Relaxed surfaces of Nb5Sc2Ga3Al20 (Cmmm)

Miller indices refer to the conventional cell with roughly a = 3.9 Å, b = 64.5 Å, c = 3.9 Å. A slab's termination, or an adsorbate's site, needn't be the most stable one. Unless it was free, the lattice is the bulk crystal's, which may come from another functional.

A (010) slab with O added as an adsorbate (80 Al, 12 Ga, 20 Nb, 1 O and 8 Sc atoms), relaxed in RPBE with the first 64 atoms held:
121
Lattice="0 7.8442 0 -7.8397 -3.9221 0 0 0 45.5498" pbc="T T F"
Al -5.88 -1.961 6.197
Al -3.92 0 6.197
Al 0 0 6.197
Al -5.88 1.961 6.197
Al -1.96 1.961 6.197
Al -3.92 3.922 6.197
Al 0 3.922 6.197
Al -1.96 5.883 6.197
Al -3.92 -1.961 8.373
Sc -5.88 0 8.354
Sc -1.96 0 8.354
Al -3.92 1.961 8.373
Al 0 1.961 8.373
Sc -5.88 3.922 8.354
Sc -1.96 3.922 8.354
Al 0 5.883 8.373
Al -5.88 -1.961 10.634
Al -3.92 0 10.634
Al 0 0 10.634
Al -5.88 1.961 10.634
Al -1.96 1.961 10.634
Al -3.92 3.922 10.634
Al 0 3.922 10.634
Al -1.96 5.883 10.634
Al -5.88 0 12.744
Al -1.96 0 12.744
Al -5.88 3.922 12.744
Al -1.96 3.922 12.744
Nb -3.92 -1.961 12.811
Nb -3.92 1.961 12.811
Nb 0 1.961 12.811
Nb 0 5.883 12.811
Al -5.88 -1.961 14.962
Al -3.92 0 14.962
Al 0 0 14.962
Al -5.88 1.961 14.962
Al -1.96 1.961 14.962
Al -3.92 3.922 14.962
Al 0 3.922 14.962
Al -1.96 5.883 14.962
Ga -3.92 -1.961 17.139
Ga -3.92 1.961 17.139
Ga 0 1.961 17.139
Ga 0 5.883 17.139
Nb -5.88 0 17.16
Nb -1.96 0 17.16
Nb -5.88 3.922 17.16
Nb -1.96 3.922 17.16
Al -5.88 -1.961 19.34
Al -3.92 0 19.34
Al 0 0 19.34
Al -5.88 1.961 19.34
Al -1.96 1.961 19.34
Al -3.92 3.922 19.34
Al 0 3.922 19.34
Al -1.96 5.883 19.34
Nb -3.92 -1.961 21.525
Ga -5.88 0 21.525
Ga -1.96 0 21.525
Nb -3.92 1.961 21.525
Nb 0 1.961 21.525
Ga -5.88 3.922 21.525
Ga -1.96 3.922 21.525
Nb 0 5.883 21.525
Al -5.879 -1.961 23.708
Al -3.92 0 23.708
Al 0 0 23.708
Al -5.88 1.961 23.708
Al -1.96 1.961 23.708
Al -3.92 3.922 23.708
Al 0 3.922 23.708
Al -1.96 5.883 23.708
Ga -3.921 -1.961 25.904
Nb -5.879 0.001 25.891
Nb -1.961 -0.001 25.89
Ga -3.919 1.961 25.904
Ga 0 1.961 25.901
Nb -5.879 3.922 25.89
Nb -1.96 3.923 25.891
Ga 0 5.883 25.904
Al -5.879 -1.961 28.083
Al -3.92 0 28.086
Al 0 0 28.082
Al -5.88 1.961 28.087
Al -1.96 1.961 28.083
Al -3.92 3.922 28.086
Al 0 3.924 28.084
Al -1.959 5.883 28.087
Nb -3.923 -1.962 30.239
Nb -3.917 1.96 30.239
Nb 0 1.966 30.223
Nb 0 5.881 30.238
Al -5.875 -0.001 30.293
Al -1.961 0.002 30.287
Al -5.878 3.924 30.287
Al -1.965 3.921 30.293
Al -5.857 -1.954 32.404
Al -3.917 0 32.43
Al 0 0.011 32.382
Al -5.858 1.957 32.418
Al -1.983 1.968 32.404
Al -3.923 3.922 32.43
Al 0 3.91 32.393
Al -1.982 5.88 32.418
Al 0 1.953 34.449
Al 0 5.892 34.432
Al -3.917 -1.949 34.669
Sc -1.955 0.001 34.691
Al -3.923 1.973 34.669
Sc -5.885 3.923 34.691
Sc -5.89 0.01 34.762
Sc -1.95 3.932 34.762
Al 0 4.462 36.818
Al -6.289 -1.95 36.85
Al -3.848 0.117 36.888
Al -1.55 1.972 36.85
Al -3.992 4.039 36.888
Al 0 7.466 36.937
Al -5.638 2.012 36.97
Al -2.202 5.934 36.97
O 0 1.305 37.769

A (010) slab with O added as an adsorbate (80 Al, 12 Ga, 20 Nb, 1 O and 8 Sc atoms), relaxed in RPBE with the first 64 atoms held:
121
Lattice="0 7.8442 0 -7.8397 -3.9221 0 0 0 45.5498" pbc="T T F"
Al -5.88 -1.961 6.197
Al -3.92 0 6.197
Al 0 0 6.197
Al -5.88 1.961 6.197
Al -1.96 1.961 6.197
Al -3.92 3.922 6.197
Al 0 3.922 6.197
Al -1.96 5.883 6.197
Al -3.92 -1.961 8.373
Sc -5.88 0 8.354
Sc -1.96 0 8.354
Al -3.92 1.961 8.373
Al 0 1.961 8.373
Sc -5.88 3.922 8.354
Sc -1.96 3.922 8.354
Al 0 5.883 8.373
Al -5.88 -1.961 10.634
Al -3.92 0 10.634
Al 0 0 10.634
Al -5.88 1.961 10.634
Al -1.96 1.961 10.634
Al -3.92 3.922 10.634
Al 0 3.922 10.634
Al -1.96 5.883 10.634
Al -5.88 0 12.744
Al -1.96 0 12.744
Al -5.88 3.922 12.744
Al -1.96 3.922 12.744
Nb -3.92 -1.961 12.811
Nb -3.92 1.961 12.811
Nb 0 1.961 12.811
Nb 0 5.883 12.811
Al -5.88 -1.961 14.962
Al -3.92 0 14.962
Al 0 0 14.962
Al -5.88 1.961 14.962
Al -1.96 1.961 14.962
Al -3.92 3.922 14.962
Al 0 3.922 14.962
Al -1.96 5.883 14.962
Ga -3.92 -1.961 17.139
Ga -3.92 1.961 17.139
Ga 0 1.961 17.139
Ga 0 5.883 17.139
Nb -5.88 0 17.16
Nb -1.96 0 17.16
Nb -5.88 3.922 17.16
Nb -1.96 3.922 17.16
Al -5.88 -1.961 19.34
Al -3.92 0 19.34
Al 0 0 19.34
Al -5.88 1.961 19.34
Al -1.96 1.961 19.34
Al -3.92 3.922 19.34
Al 0 3.922 19.34
Al -1.96 5.883 19.34
Nb -3.92 -1.961 21.525
Ga -5.88 0 21.525
Ga -1.96 0 21.525
Nb -3.92 1.961 21.525
Nb 0 1.961 21.525
Ga -5.88 3.922 21.525
Ga -1.96 3.922 21.525
Nb 0 5.883 21.525
Al -5.88 -1.961 23.709
Al -3.92 0 23.709
Al 0 0 23.709
Al -5.88 1.961 23.708
Al -1.96 1.961 23.709
Al -3.92 3.922 23.709
Al 0 3.922 23.709
Al -1.96 5.883 23.708
Ga -3.92 -1.961 25.905
Nb -5.881 0 25.891
Nb -1.959 -0.001 25.89
Ga -3.919 1.961 25.903
Ga -0.001 1.961 25.905
Nb -5.881 3.922 25.891
Nb -1.959 3.923 25.89
Ga 0 5.883 25.905
Al -5.879 -1.961 28.087
Al -3.92 -0.001 28.085
Al 0 0 28.087
Al -5.879 1.961 28.086
Al -1.96 1.961 28.084
Al -3.92 3.923 28.085
Al 0 3.922 28.087
Al -1.961 5.883 28.089
Nb -3.921 -1.961 30.238
Nb -7.836 1.961 30.244
Nb -3.922 1.961 30.225
Nb 0 1.961 30.233
Al -5.881 -0.002 30.294
Al -1.96 0 30.29
Al -5.881 3.924 30.294
Al -1.96 3.922 30.29
Al -5.875 -1.961 32.421
Al -3.922 0.003 32.405
Al 0.001 0.011 32.419
Al -5.895 1.961 32.408
Al -1.952 1.961 32.393
Al -3.922 3.919 32.405
Al 0.001 3.911 32.419
Al -1.956 5.883 32.421
Al -3.927 1.961 34.489
Al -7.826 1.961 34.618
Al -0.036 1.961 34.604
Al -3.905 5.883 34.582
Sc -5.873 -0.007 34.735
Sc -1.971 0.002 34.703
Sc -5.873 3.929 34.735
Sc -1.971 3.92 34.703
Al -6.25 -1.961 36.774
Al -2.226 1.961 36.841
Al -3.937 -0.312 36.908
Al -5.587 1.961 36.916
Al -0.027 3.985 36.877
Al -3.937 4.234 36.908
Al -1.795 5.883 36.901
Al -0.027 7.781 36.877
O -3.413 5.883 37.822

A (010) slab (80 Al, 12 Ga, 20 Nb and 8 Sc atoms), relaxed in RPBE with the first 64 atoms held:
120
Lattice="0 7.8442 0 -7.8397 -3.9221 0 0 0 45.5498" pbc="T T F"
Al -5.88 -1.961 6.197
Al -3.92 0 6.197
Al 0 0 6.197
Al -5.88 1.961 6.197
Al -1.96 1.961 6.197
Al -3.92 3.922 6.197
Al 0 3.922 6.197
Al -1.96 5.883 6.197
Al -3.92 -1.961 8.373
Sc -5.88 0 8.354
Sc -1.96 0 8.354
Al -3.92 1.961 8.373
Al 0 1.961 8.373
Sc -5.88 3.922 8.354
Sc -1.96 3.922 8.354
Al 0 5.883 8.373
Al -5.88 -1.961 10.634
Al -3.92 0 10.634
Al 0 0 10.634
Al -5.88 1.961 10.634
Al -1.96 1.961 10.634
Al -3.92 3.922 10.634
Al 0 3.922 10.634
Al -1.96 5.883 10.634
Al -5.88 0 12.744
Al -1.96 0 12.744
Al -5.88 3.922 12.744
Al -1.96 3.922 12.744
Nb -3.92 -1.961 12.811
Nb -3.92 1.961 12.811
Nb 0 1.961 12.811
Nb 0 5.883 12.811
Al -5.88 -1.961 14.962
Al -3.92 0 14.962
Al 0 0 14.962
Al -5.88 1.961 14.962
Al -1.96 1.961 14.962
Al -3.92 3.922 14.962
Al 0 3.922 14.962
Al -1.96 5.883 14.962
Ga -3.92 -1.961 17.139
Ga -3.92 1.961 17.139
Ga 0 1.961 17.139
Ga 0 5.883 17.139
Nb -5.88 0 17.16
Nb -1.96 0 17.16
Nb -5.88 3.922 17.16
Nb -1.96 3.922 17.16
Al -5.88 -1.961 19.34
Al -3.92 0 19.34
Al 0 0 19.34
Al -5.88 1.961 19.34
Al -1.96 1.961 19.34
Al -3.92 3.922 19.34
Al 0 3.922 19.34
Al -1.96 5.883 19.34
Nb -3.92 -1.961 21.525
Ga -5.88 0 21.525
Ga -1.96 0 21.525
Nb -3.92 1.961 21.525
Nb 0 1.961 21.525
Ga -5.88 3.922 21.525
Ga -1.96 3.922 21.525
Nb 0 5.883 21.525
Al -5.88 -1.962 23.71
Al -3.92 -0.001 23.711
Al 0 0 23.711
Al -5.88 1.96 23.71
Al -1.96 1.961 23.71
Al -3.92 3.922 23.711
Al 0 3.922 23.711
Al -1.96 5.883 23.71
Nb -5.88 -0.001 25.89
Nb -1.96 -0.001 25.889
Ga -3.92 1.96 25.91
Ga 0 1.96 25.913
Nb -5.88 3.921 25.889
Nb -1.96 3.921 25.89
Ga -3.92 5.882 25.91
Ga 0 5.882 25.912
Al -5.879 -1.963 28.09
Al -3.92 -0.002 28.089
Al -5.88 1.959 28.09
Al -1.96 1.959 28.09
Al -3.92 3.92 28.089
Al 0 3.92 28.09
Al -1.96 5.881 28.09
Al 0 7.842 28.089
Nb -3.92 1.959 30.237
Nb 0 1.959 30.235
Nb -3.92 5.881 30.237
Nb 0 5.881 30.237
Al -5.88 -0.003 30.305
Al -1.96 -0.002 30.304
Al -5.88 3.92 30.304
Al -1.96 3.919 30.305
Al -5.88 -1.963 32.415
Al -3.92 -0.002 32.418
Al -5.88 1.959 32.416
Al -1.96 1.959 32.415
Al -3.92 3.92 32.418
Al 0 3.92 32.417
Al -1.96 5.882 32.416
Al 0 7.843 32.415
Sc -5.88 -0.001 34.69
Sc -1.96 0 34.689
Al -3.921 1.961 34.671
Al 0 1.961 34.667
Sc -5.88 3.923 34.689
Sc -1.96 3.921 34.69
Al -3.919 5.883 34.671
Al 0 5.883 34.666
Al -5.879 -1.961 36.843
Al -3.919 0 36.847
Al 0 0.001 36.842
Al -5.881 1.961 36.839
Al -1.96 1.961 36.843
Al -3.921 3.923 36.847
Al 0 3.921 36.849
Al -1.959 5.883 36.839

A (010) slab with OH added as an adsorbate (80 Al, 12 Ga, 1 H, 20 Nb, 1 O and 8 Sc atoms), relaxed in RPBE with the first 64 atoms held:
122
Lattice="0 7.8442 0 -7.8397 -3.9221 0 0 0 45.5498" pbc="T T F"
Al -5.88 -1.961 6.197
Al -3.92 0 6.197
Al 0 0 6.197
Al -5.88 1.961 6.197
Al -1.96 1.961 6.197
Al -3.92 3.922 6.197
Al 0 3.922 6.197
Al -1.96 5.883 6.197
Al -3.92 -1.961 8.373
Sc -5.88 0 8.354
Sc -1.96 0 8.354
Al -3.92 1.961 8.373
Al 0 1.961 8.373
Sc -5.88 3.922 8.354
Sc -1.96 3.922 8.354
Al 0 5.883 8.373
Al -5.88 -1.961 10.634
Al -3.92 0 10.634
Al 0 0 10.634
Al -5.88 1.961 10.634
Al -1.96 1.961 10.634
Al -3.92 3.922 10.634
Al 0 3.922 10.634
Al -1.96 5.883 10.634
Al -5.88 0 12.744
Al -1.96 0 12.744
Al -5.88 3.922 12.744
Al -1.96 3.922 12.744
Nb -3.92 -1.961 12.811
Nb -3.92 1.961 12.811
Nb 0 1.961 12.811
Nb 0 5.883 12.811
Al -5.88 -1.961 14.962
Al -3.92 0 14.962
Al 0 0 14.962
Al -5.88 1.961 14.962
Al -1.96 1.961 14.962
Al -3.92 3.922 14.962
Al 0 3.922 14.962
Al -1.96 5.883 14.962
Ga -3.92 -1.961 17.139
Ga -3.92 1.961 17.139
Ga 0 1.961 17.139
Ga 0 5.883 17.139
Nb -5.88 0 17.16
Nb -1.96 0 17.16
Nb -5.88 3.922 17.16
Nb -1.96 3.922 17.16
Al -5.88 -1.961 19.34
Al -3.92 0 19.34
Al 0 0 19.34
Al -5.88 1.961 19.34
Al -1.96 1.961 19.34
Al -3.92 3.922 19.34
Al 0 3.922 19.34
Al -1.96 5.883 19.34
Nb -3.92 -1.961 21.525
Ga -5.88 0 21.525
Ga -1.96 0 21.525
Nb -3.92 1.961 21.525
Nb 0 1.961 21.525
Ga -5.88 3.922 21.525
Ga -1.96 3.922 21.525
Nb 0 5.883 21.525
Al -5.88 -1.961 23.711
Al -3.92 0 23.712
Al 0 0 23.712
Al -5.88 1.961 23.711
Al -1.96 1.961 23.711
Al -3.92 3.922 23.712
Al 0 3.922 23.712
Al -1.96 5.883 23.711
Ga -3.92 -1.961 25.915
Nb -5.88 0 25.889
Nb -1.96 0 25.889
Ga -3.92 1.961 25.916
Ga 0 1.961 25.916
Nb -5.881 3.922 25.889
Nb -1.96 3.922 25.889
Ga 0 5.883 25.915
Al -5.88 -1.961 28.092
Al -3.92 0 28.091
Al 0 -0.001 28.091
Al -5.88 1.961 28.092
Al -1.96 1.962 28.092
Al -3.921 3.923 28.09
Al 0 3.923 28.091
Al -1.961 5.883 28.092
Nb -7.839 -1.962 30.242
Nb -7.839 1.961 30.237
Nb -3.921 1.966 30.236
Nb -3.923 5.88 30.233
Al -5.88 -0.001 30.311
Al -1.961 0.001 30.313
Al -5.882 3.923 30.311
Al -1.959 3.921 30.314
Al -7.837 -3.915 32.428
Al -5.88 -1.964 32.425
Al -7.836 -0.008 32.432
Al -3.923 0.008 32.413
Al -5.879 1.965 32.418
Al -1.958 1.966 32.425
Al -3.92 3.918 32.423
Al -1.962 5.882 32.416
Sc -1.972 -0.004 34.647
Sc -5.88 0.001 34.696
Al -7.83 1.998 34.659
Al -3.906 1.984 34.692
Sc -1.922 3.924 34.719
Sc -5.878 3.955 34.733
Al -3.893 5.881 34.653
Al -0.002 1.957 34.853
Al -3.91 0.009 36.781
Al -5.84 1.991 36.814
Al -1.997 1.917 36.867
Al -3.884 3.933 36.862
Al -1.985 5.895 36.854
Al -0.049 7.783 36.888
Al -5.818 -1.929 36.955
Al -7.803 0.086 36.956
O -6.895 -1.005 38.285
H -7.52 -1.623 38.719

A (010) slab with OH added as an adsorbate (80 Al, 12 Ga, 1 H, 20 Nb, 1 O and 8 Sc atoms), relaxed in RPBE with the first 64 atoms held:
122
Lattice="0 7.8442 0 -7.8397 -3.9221 0 0 0 45.5498" pbc="T T F"
Al -5.88 -1.961 6.197
Al -3.92 0 6.197
Al 0 0 6.197
Al -5.88 1.961 6.197
Al -1.96 1.961 6.197
Al -3.92 3.922 6.197
Al 0 3.922 6.197
Al -1.96 5.883 6.197
Al -3.92 -1.961 8.373
Sc -5.88 0 8.354
Sc -1.96 0 8.354
Al -3.92 1.961 8.373
Al 0 1.961 8.373
Sc -5.88 3.922 8.354
Sc -1.96 3.922 8.354
Al 0 5.883 8.373
Al -5.88 -1.961 10.634
Al -3.92 0 10.634
Al 0 0 10.634
Al -5.88 1.961 10.634
Al -1.96 1.961 10.634
Al -3.92 3.922 10.634
Al 0 3.922 10.634
Al -1.96 5.883 10.634
Al -5.88 0 12.744
Al -1.96 0 12.744
Al -5.88 3.922 12.744
Al -1.96 3.922 12.744
Nb -3.92 -1.961 12.811
Nb -3.92 1.961 12.811
Nb 0 1.961 12.811
Nb 0 5.883 12.811
Al -5.88 -1.961 14.962
Al -3.92 0 14.962
Al 0 0 14.962
Al -5.88 1.961 14.962
Al -1.96 1.961 14.962
Al -3.92 3.922 14.962
Al 0 3.922 14.962
Al -1.96 5.883 14.962
Ga -3.92 -1.961 17.139
Ga -3.92 1.961 17.139
Ga 0 1.961 17.139
Ga 0 5.883 17.139
Nb -5.88 0 17.16
Nb -1.96 0 17.16
Nb -5.88 3.922 17.16
Nb -1.96 3.922 17.16
Al -5.88 -1.961 19.34
Al -3.92 0 19.34
Al 0 0 19.34
Al -5.88 1.961 19.34
Al -1.96 1.961 19.34
Al -3.92 3.922 19.34
Al 0 3.922 19.34
Al -1.96 5.883 19.34
Nb -3.92 -1.961 21.525
Ga -5.88 0 21.525
Ga -1.96 0 21.525
Nb -3.92 1.961 21.525
Nb 0 1.961 21.525
Ga -5.88 3.922 21.525
Ga -1.96 3.922 21.525
Nb 0 5.883 21.525
Al -5.88 -1.961 23.708
Al -3.92 0 23.709
Al 0 0 23.709
Al -5.88 1.961 23.709
Al -1.96 1.961 23.708
Al -3.92 3.922 23.709
Al 0 3.922 23.709
Al -1.96 5.883 23.709
Ga -3.92 -1.961 25.905
Nb -5.879 0 25.89
Nb -1.96 0 25.889
Ga -3.92 1.961 25.905
Ga 0 1.961 25.904
Nb -5.879 3.922 25.889
Nb -1.96 3.922 25.89
Ga 0 5.883 25.906
Al -5.88 -1.961 28.084
Al -3.92 0 28.086
Al 0 0 28.084
Al -5.88 1.961 28.085
Al -1.96 1.961 28.084
Al -3.92 3.922 28.086
Al 0 3.921 28.085
Al -1.959 5.883 28.085
Nb -3.922 -1.96 30.237
Nb -3.917 1.963 30.237
Nb 0 1.959 30.229
Nb 0 5.881 30.237
Al -5.88 0.002 30.291
Al -1.958 -0.004 30.291
Al -5.881 3.919 30.291
Al -1.96 3.924 30.291
Al -5.881 -1.961 32.402
Al -3.916 0.003 32.41
Al -5.88 1.957 32.417
Al -1.959 1.961 32.402
Al -3.924 3.925 32.41
Al 0 3.936 32.407
Al -1.96 5.879 32.417
Al 0 7.824 32.41
Al 0 1.974 34.519
Al -3.933 -1.962 34.625
Al -3.907 1.96 34.625
Sc -5.873 0.005 34.708
Sc -1.953 -0.006 34.691
Sc -5.886 3.916 34.691
Sc -1.967 3.927 34.708
Al 0 5.887 34.75
Al -5.791 -1.97 36.843
Al 0 0.18 36.849
Al -5.85 1.951 36.799
Al -2.049 1.952 36.843
Al 0 3.681 36.755
Al -1.99 5.873 36.799
Al -3.897 -0.025 36.854
Al -3.943 3.898 36.854
O 0 6.606 38.097
H 0 6.776 39.057
